Relaxed structures: P-31m SrSb2O6(10-12) on P42/nmc ZrO2(100)

1 cell of SrSb2O6(10-12) on 3 of ZrO2(100), with [1-210] along [001]; the film is strained by +1.7% and −1.6% in the plane and +0.2% along its normal. The learned potential PET-MAD placed the film on the substrate, for up to three pairs of terminations. DFT then relaxed up to 6 Å on each side of the interface, with the rest of the substrate held and the rest of the film rigid, and the same atoms of each slab alone.

The interface (114 O, 16 Sb, 8 Sr and 33 Zr atoms), relaxed in r2SCAN+rVV10:
171
Lattice="0 5.2012 0 -10.7875 0 0 0 0 51.2" pbc="T T F"
O -8.991 0.977 6.851
O -5.395 0.977 6.851
O -1.799 0.977 6.851
O -8.99 3.428 6.906
O -5.395 3.428 6.906
O -1.799 3.428 6.906
Zr -7.192 2.107 7.19
Zr -3.596 2.107 7.19
Zr 0 2.107 7.19
Zr -8.989 4.759 8.455
Zr -5.393 4.759 8.455
Zr -1.797 4.759 8.455
O -10.786 0.749 8.709
O -7.19 0.749 8.709
O -3.594 0.749 8.709
O -7.193 3.389 8.743
O -3.597 3.389 8.743
O -0.001 3.389 8.743
O -8.992 4.185 10.519
O -5.396 4.185 10.519
O -1.8 4.185 10.519
O -8.989 1.598 10.674
O -5.393 1.598 10.674
O -1.797 1.598 10.674
Zr -10.785 2.546 10.677
Zr -7.189 2.546 10.677
Zr -3.593 2.546 10.677
Zr -8.99 0 12.361
Zr -5.394 0 12.361
Zr -1.798 0 12.361
O -7.192 1.041 12.361
O -3.596 1.041 12.361
O 0 1.041 12.361
O -7.192 3.642 12.361
O -3.596 3.642 12.361
O 0 3.642 12.361
O -8.99 1.559 14.159
O -5.394 1.559 14.159
O -1.798 1.559 14.159
Zr -7.192 2.601 14.159
Zr -3.596 2.601 14.159
Zr 0 2.601 14.159
O -8.99 4.16 14.159
O -5.394 4.16 14.159
O -1.798 4.16 14.159
Zr -8.99 0 15.957
Zr -5.394 0 15.957
Zr -1.798 0 15.957
O -7.192 1.041 15.957
O -3.596 1.041 15.957
O 0 1.041 15.957
O -7.192 3.642 15.957
O -3.596 3.642 15.957
O 0 3.642 15.957
O -8.99 1.559 17.755
O -5.394 1.559 17.755
O -1.798 1.559 17.755
Zr -7.192 2.601 17.755
Zr -3.596 2.601 17.755
Zr 0 2.601 17.755
O -8.99 4.16 17.755
O -5.394 4.16 17.755
O -1.798 4.16 17.755
Zr -8.99 0 19.553
Zr -5.394 0 19.553
Zr -1.798 0 19.553
O -7.192 1.041 19.553
O -3.596 1.041 19.553
O 0 1.041 19.553
O -7.192 3.642 19.553
O -3.596 3.642 19.553
O 0 3.642 19.553
O -5.355 1.733 21.043
Zr -3.562 2.54 21.254
O -8.939 4.113 21.34
O -9.06 1.529 21.42
O -1.734 1.55 21.436
Zr -7.132 2.627 21.384
Zr -0.001 2.702 21.403
O -1.771 4.165 21.387
O -5.624 4.274 21.415
O -7.038 0.994 22.776
Zr -8.91 0.119 23.026
O -3.82 3.596 22.985
O -3.717 0.981 23.064
Zr -1.707 0.033 23.245
O -10.701 3.838 23.214
O -10.734 1.236 23.39
Zr -5.48 5.003 23.386
O -7.318 3.653 23.487
Zr -3.679 2.436 24.584
O -1.982 3.841 24.713
O -8.378 0.962 24.868
O -1.994 1.342 24.917
Zr -0.337 2.646 25.01
O -5.429 1.32 25.105
O -5.159 3.837 25.137
Zr -7.086 2.658 25.382
O -9.326 3.633 25.551
O -10.564 0.91 26.407
Sb -8.706 0.044 26.574
O -7.12 4.143 26.788
O -1.15 3.499 27.122
Sr -4.956 0.004 27.247
O -7.704 1.587 27.212
O -2.403 0.95 27.709
Sb -0.643 0.042 27.987
O -9.549 4.676 28.279
O -3.876 3.229 28.447
Sb -1.99 2.602 28.736
O -0.313 1.631 29.131
O -5.424 1.035 29.405
Sr -8.647 2.584 29.369
O -1.33 4.259 29.566
O -6.359 3.636 29.92
Sb -4.654 2.652 30.234
O -2.797 2.012 30.453
O -7.88 0.697 30.833
Sb -6.011 0.049 31.032
O -4.279 4.288 31.284
O -9.392 3.602 31.691
Sr -1.94 0.039 31.782
O -5.25 1.67 31.867
O -10.398 0.996 32.272
Sb -8.661 0.041 32.545
O -6.779 4.597 32.74
O -1.119 3.285 33.136
Sb -10.024 2.639 33.33
O -8.288 1.682 33.605
O -2.645 1.008 34.01
Sr -5.961 2.639 34.095
O -9.272 4.271 34.181
O -3.632 3.597 34.586
Sb -1.895 2.641 34.859
O -0.013 1.997 35.053
O -5.141 0.685 35.449
Sb -3.258 0.039 35.643
O -1.522 4.283 35.918
O -6.667 3.609 36.323
Sr -9.983 0.039 36.409
O -2.506 1.67 36.494
O -7.654 0.996 36.899
Sb -5.917 0.041 37.172
O -4.035 4.597 37.367
O -9.162 3.285 37.763
Sb -7.28 2.639 37.957
O -5.544 1.682 38.232
O -10.689 1.008 38.637
Sr -3.218 2.639 38.722
O -6.528 4.271 38.808
O -0.889 3.608 39.221
Sb -9.937 2.646 39.475
O -8.063 1.994 39.669
O -2.384 0.686 40.168
Sb -0.513 0.039 40.291
O -9.572 4.263 40.575
Sr -7.142 0.051 40.977
O -3.856 3.599 41.036
O -10.55 1.687 41.114
O -4.861 1.012 41.634
Sb -3.145 0.034 41.929
O -1.203 4.635 42.083
O -6.436 3.237 42.205
Sb -4.526 2.657 42.71
O -8.071 0.75 43.043
O -2.754 1.686 42.977
Sr -0.309 2.659 43.228
O -3.737 4.248 43.536
Sb -7.41 2.358 43.669
O -5.591 2.112 44.346
O -8.927 3.223 44.303

The strained slab of P-31m SrSb2O6(10-12) alone (48 O, 16 Sb and 8 Sr atoms), relaxed in r2SCAN+rVV10:
72
Lattice="0 5.2012 0 -10.7875 0 0 0 0 32" pbc="T T F"
O -10.39 0.552 6.919
O -7.073 4.643 6.933
Sb -8.572 0.311 7.59
O -1.443 3.622 7.731
Sr -4.894 0.019 8.016
O -7.896 1.899 8.236
O -2.422 0.984 8.284
Sb -0.66 0.01 8.559
O -9.539 4.631 9.057
O -3.973 3.239 9.174
Sb -2.035 2.635 9.332
O -0.326 1.657 9.627
O -5.412 0.987 10.144
O -1.319 4.266 10.225
Sr -8.832 2.622 10.294
O -6.389 3.612 10.681
Sb -4.664 2.635 10.963
O -2.796 1.991 11.089
O -7.901 0.67 11.583
Sb -6.023 0.026 11.778
O -4.292 4.262 12.038
Sr -1.961 0.03 12.528
O -9.456 3.616 12.461
O -5.271 1.662 12.614
O -10.419 0.988 13.019
Sb -8.682 0.032 13.292
O -6.8 4.589 13.486
O -1.14 3.277 13.882
Sb -10.045 2.631 14.076
O -8.309 1.674 14.351
O -2.667 1 14.756
Sr -5.983 2.631 14.842
O -9.293 4.262 14.927
O -3.653 3.589 15.332
Sb -1.916 2.633 15.605
O -0.035 1.988 15.8
O -5.162 0.676 16.196
Sb -3.28 0.03 16.39
O -1.543 4.275 16.665
O -6.688 3.6 17.069
Sr -10.005 0.03 17.155
O -2.527 1.662 17.241
O -7.675 0.988 17.646
Sb -5.938 0.032 17.919
O -4.056 4.589 18.113
O -9.184 3.277 18.509
Sb -7.301 2.631 18.703
O -5.565 1.674 18.978
O -10.71 1 19.383
Sr -3.239 2.631 19.469
O -6.549 4.262 19.554
O -0.911 3.599 19.967
Sb -9.958 2.637 20.221
O -8.084 1.985 20.416
O -2.405 0.678 20.915
Sb -0.535 0.03 21.037
O -9.593 4.254 21.321
Sr -7.163 0.042 21.724
O -3.877 3.59 21.783
O -10.571 1.678 21.86
O -4.882 1.003 22.38
Sb -3.166 0.025 22.675
O -1.224 4.626 22.83
O -6.457 3.229 22.951
Sb -4.548 2.648 23.457
O -2.775 1.678 23.723
O -8.092 0.742 23.789
Sr -0.331 2.65 23.974
O -3.758 4.24 24.283
Sb -7.431 2.349 24.416
O -8.949 3.214 25.05
O -5.612 2.103 25.092
